Relaxed structures: I-42d MgGeP2(001) on F-43m InP(100)

1 cell of MgGeP2(001) on 2 of InP(100), with [100] along [001]; the film is strained by +2.4% and +2.4% in the plane and −3.5% along its normal. The learned potential PET-MAD placed the film on the substrate, for up to three pairs of terminations. DFT then relaxed up to 6 Å on each side of the interface, with the rest of the substrate held and the rest of the film rigid, and the same atoms of each slab alone.

The interface (7 Ge, 16 In, 7 Mg and 30 P atoms), relaxed in r2SCAN+rVV10:
60
Lattice="4.162 4.162 0 -4.162 4.162 0 0 0 56" pbc="T T F"
P 0.004 6.188 7.079
In -1.606 6.25 8.902
In 1.603 6.253 8.912
P -2.086 4.17 10.313
P 2.081 4.167 10.31
In -0.003 0.025 11.808
In -0.002 4.137 11.804
P 0 2.081 13.273
P 0 6.243 13.273
In -2.081 2.081 14.744
In 2.081 2.081 14.744
P -2.081 4.162 16.216
P 2.081 4.162 16.216
In 0 0 17.687
In 0 4.162 17.687
P 0 2.081 19.159
P 0 6.243 19.159
In -2.081 2.081 20.63
In 2.081 2.081 20.63
P -2.081 4.162 22.102
P 2.081 4.162 22.102
In 0 0 23.573
In 0 4.162 23.573
P 0 2.081 25.045
P 0 6.243 25.045
In -2.081 2.083 26.533
In 2.081 2.083 26.496
P 2.102 4.136 27.984
P -2.104 4.192 27.984
In -0.001 4.164 29.409
In -0.001 0.002 29.498
P -0.094 2.128 30.929
P 0.09 6.2 30.929
Ge -2.083 2.083 32.169
Mg 2.079 2.084 32.263
P -2.176 4.011 33.492
P 2.172 4.318 33.493
Ge -0.002 0.002 34.724
Mg -0.002 4.164 34.809
P 0.135 1.932 36.03
P -0.141 6.396 36.029
Ge 2.079 2.083 37.303
Mg 2.078 6.244 37.301
P 1.942 4.033 38.579
P -1.949 4.293 38.577
Ge -0.004 4.166 39.858
Mg 4.159 4.164 39.853
P -0.135 2.216 41.132
P 0.13 6.112 41.134
Mg 2.078 2.082 42.409
Ge 2.079 6.245 42.411
P -2.19 4.027 43.723
P 2.199 4.286 43.661
Ge 4.132 4.178 44.928
Mg 0.048 4.144 45.029
P -0.126 6.419 46.242
P 0.072 1.901 46.326
Ge -2.019 5.689 47.344
Mg -2.152 2.462 47.619
P -1.332 4.397 48.931

The strained slab of I-42d MgGeP2(001) alone (7 Ge, 7 Mg and 14 P atoms), relaxed in r2SCAN+rVV10:
28
Lattice="4.162 4.162 0 -4.162 4.162 0 0 0 32" pbc="T T F"
P 0.154 5.324 7.055
Mg -1.778 6.339 8.214
Ge 1.51 6.145 8.508
P -2.295 4.069 9.505
P 2.253 4.277 9.637
Mg -0.044 4.129 10.778
Ge 0.015 0.022 10.935
P -0.137 6.345 12.139
P 0.124 1.973 12.182
Ge 2.077 2.083 13.445
Mg 2.076 6.244 13.443
P 1.941 4.033 14.721
P -1.95 4.293 14.719
Ge -0.005 4.166 15.999
Mg 4.158 4.164 15.995
P -0.136 2.216 17.274
P 0.129 6.112 17.276
Mg 2.076 2.082 18.551
Ge 2.077 6.245 18.553
P 2.197 4.286 19.803
P -2.191 4.027 19.865
Ge 4.131 4.178 21.07
Mg 0.047 4.144 21.171
P -0.128 6.419 22.384
P 0.071 1.901 22.467
Ge -2.021 5.689 23.485
Mg -2.153 2.462 23.761
P -1.333 4.397 25.073

The interface (7 Ge, 16 In, 7 Mg and 30 P atoms), relaxed in r2SCAN+rVV10:
60
Lattice="4.162 4.162 0 -4.162 4.162 0 0 0 53.76" pbc="T T F"
In -0.001 0.005 6.561
P 0.001 2.387 6.768
P 0.001 5.946 6.766
In -2.08 6.242 8.321
In 2.078 6.242 8.322
P -2.088 4.161 9.809
P 2.088 4.16 9.81
In 0 0 11.273
In 0 4.162 11.273
P 0 2.081 12.744
P 0 6.243 12.744
In -2.081 2.081 14.216
In 2.081 2.081 14.216
P -2.081 4.162 15.687
P 2.081 4.162 15.687
In 0 0 17.159
In 0 4.162 17.159
P 0 2.081 18.63
P 0 6.243 18.63
In -2.081 2.081 20.102
In 2.081 2.081 20.102
P -2.081 4.162 21.573
P 2.081 4.162 21.573
In 0 0 23.045
In 0 4.162 23.045
P 0.013 2.092 24.465
P -0.046 6.229 24.569
In -2.032 2.063 25.932
In 1.974 2.195 26.055
P -1.968 4.166 27.403
P 2.427 4.219 27.514
In 0.283 4.827 28.622
P -3.01 3.349 29.163
Mg 3.087 4.009 30.113
Ge -1.188 3.828 30.589
P -1.496 5.915 31.629
P -1.167 1.849 31.783
Ge 0.797 1.801 33.043
Mg 0.717 5.966 32.996
P 0.895 3.76 34.309
P -3.496 4.006 34.308
Mg -1.302 3.891 35.582
Ge 2.861 3.891 35.584
P -1.437 1.679 36.86
P -1.166 6.102 36.858
Mg 0.78 1.81 38.134
Ge 0.779 5.974 38.139
P -3.249 3.758 39.415
P 0.648 4.025 39.413
Ge -1.301 3.891 40.693
Mg 2.861 3.891 40.69
P -1.18 1.933 41.942
P -1.407 5.836 42.004
Ge 0.753 1.825 43.209
Mg 0.83 5.953 43.31
P -3.505 4.066 44.523
P 0.855 3.71 44.607
Ge 2.926 3.335 45.625
Mg -1.369 4.27 45.9
P -0.549 6.206 47.212
